Relaxed structures: R-3c Al2O3(01-12) on R-3c Ga2O3(01-12)

1 cell of Al2O3(01-12) on 1 of Ga2O3(01-12), with [2-1-10] along [2-1-10]; the film is strained by +5.0% and +4.0% in the plane and −2.7% along its normal. The learned potential PET-MAD placed the film on the substrate, for up to three pairs of terminations. DFT then relaxed up to 6 Å on each side of the interface, with the rest of the substrate held and the rest of the film rigid, and the same atoms of each slab alone.

The interface (20 Al, 20 Ga and 60 O atoms), relaxed in r2SCAN+rVV10:
100
Lattice="4.9855 0 0 0 5.3197 0 0 0 48" pbc="T T F"
O 1.763 0.865 7.211
O 0.734 3.525 7.211
Ga 2.32 2.64 7.636
Ga 0.178 5.299 7.636
O 4.029 1.434 8.2
O 3.454 4.095 8.2
Ga 2.539 0.275 9.012
Ga 4.943 2.933 9.011
O 1.713 2.186 9.443
O 0.785 4.846 9.442
O 3.261 0.429 10.797
O 4.22 3.087 10.796
Ga 2.491 2.326 11.168
Ga 0.003 4.985 11.166
O 0.98 1.133 11.925
O 1.513 3.793 11.925
Ga 0 2.605 12.689
Ga 2.493 5.265 12.689
O 3.249 1.842 13.026
O 4.229 4.502 13.026
O 1.736 0.101 14.454
O 0.756 2.76 14.454
Ga 2.493 1.997 14.791
Ga 0 4.657 14.791
O 4.005 0.809 15.556
O 3.473 3.469 15.556
Ga 0 2.281 16.32
Ga 2.493 4.941 16.32
O 1.736 1.518 16.657
O 0.756 4.178 16.657
O 4.229 2.437 18.085
O 3.249 5.097 18.085
Ga 2.493 1.674 18.422
Ga 0 4.333 18.422
O 0.979 0.484 19.183
O 1.513 3.143 19.183
Ga 0 1.951 19.947
Ga 2.492 4.611 19.947
O 3.249 1.191 20.277
O 4.229 3.851 20.277
O 0.762 2.112 21.707
O 1.729 4.772 21.707
Ga 2.502 1.351 22.042
Ga 4.975 4.011 22.042
O 4.009 0.17 22.782
O 3.467 2.83 22.782
Ga 0.017 1.621 23.549
Ga 2.474 4.28 23.549
O 1.77 0.887 23.917
O 0.72 3.547 23.917
O 4.193 1.767 25.28
O 3.283 4.426 25.28
Al 2.487 0.995 25.622
Al 0.003 3.655 25.622
O 1.521 2.479 26.273
O 0.969 5.139 26.274
Al 4.971 1.282 26.957
Al 2.504 3.942 26.957
O 3.241 0.537 27.328
O 4.234 3.196 27.328
O 0.755 1.381 28.632
O 1.735 4.041 28.632
Al 2.487 0.636 29.007
Al 0.003 3.295 29.007
O 3.458 2.105 29.668
O 4.018 4.765 29.667
Al 0.002 0.916 30.33
Al 2.488 3.576 30.329
O 1.736 0.169 30.695
O 0.754 2.828 30.695
O 4.229 1.015 32.011
O 3.246 3.676 32.011
Al 2.495 0.265 32.377
Al 4.979 2.925 32.376
O 1.524 1.738 33.043
O 0.966 4.397 33.041
Al 4.981 0.549 33.706
Al 2.495 3.209 33.706
O 4.229 2.462 34.072
O 3.247 5.121 34.072
O 0.753 0.649 35.388
O 1.736 3.308 35.388
Al 0.002 2.558 35.754
Al 2.487 5.218 35.753
O 3.459 1.371 36.417
O 4.017 4.031 36.419
Al 4.979 0.18 37.075
Al 2.496 2.84 37.076
O 0.768 2.106 37.484
O 1.721 4.767 37.484
O 4.203 0.241 38.704
O 3.272 2.899 38.705
Al 0.033 2.217 39.196
Al 2.457 4.877 39.196
O 1.507 1.028 39.947
O 0.985 3.689 39.945
Al 2.665 2.531 40.382
Al 4.811 5.192 40.379
O 4.161 1.595 40.782
O 3.314 4.255 40.781

The strained slab of R-3c Al2O3(01-12) alone (20 Al and 30 O atoms), relaxed in r2SCAN+rVV10:
50
Lattice="4.9855 0 0 0 5.3197 0 0 0 28.8" pbc="T T F"
O 4.158 1.882 6.672
O 3.312 4.542 6.671
Al 2.664 0.946 7.071
Al 4.807 3.606 7.071
O 1.505 2.448 7.508
O 0.981 5.108 7.508
Al 0.032 1.264 8.252
Al 2.454 3.924 8.251
O 3.27 0.583 8.747
O 4.201 3.244 8.747
O 0.765 1.372 9.956
O 1.72 4.031 9.956
Al 2.495 0.643 10.376
Al 4.975 3.303 10.376
O 3.461 2.108 11.046
O 4.01 4.768 11.046
Al 4.985 0.915 11.679
Al 2.486 3.575 11.678
O 1.734 0.168 12.045
O 0.751 2.827 12.045
O 4.226 1.014 13.361
O 3.243 3.675 13.361
Al 2.492 0.264 13.727
Al 4.977 2.925 13.726
O 1.522 1.737 14.392
O 0.963 4.397 14.391
Al 4.978 0.549 15.055
Al 2.492 3.209 15.056
O 4.226 2.462 15.421
O 3.244 5.12 15.421
O 0.751 0.649 16.737
O 1.733 3.308 16.738
Al 0 2.558 17.104
Al 2.484 5.218 17.102
O 3.456 1.371 17.767
O 4.014 4.031 17.769
Al 4.976 0.179 18.425
Al 2.493 2.84 18.426
O 0.766 2.105 18.834
O 1.719 4.767 18.834
O 4.2 0.24 20.054
O 3.269 2.898 20.055
Al 0.031 2.217 20.546
Al 2.454 4.876 20.545
O 1.504 1.028 21.296
O 0.982 3.689 21.295
Al 2.663 2.531 21.731
Al 4.808 5.191 21.728
O 4.158 1.594 22.132
O 3.311 4.254 22.131
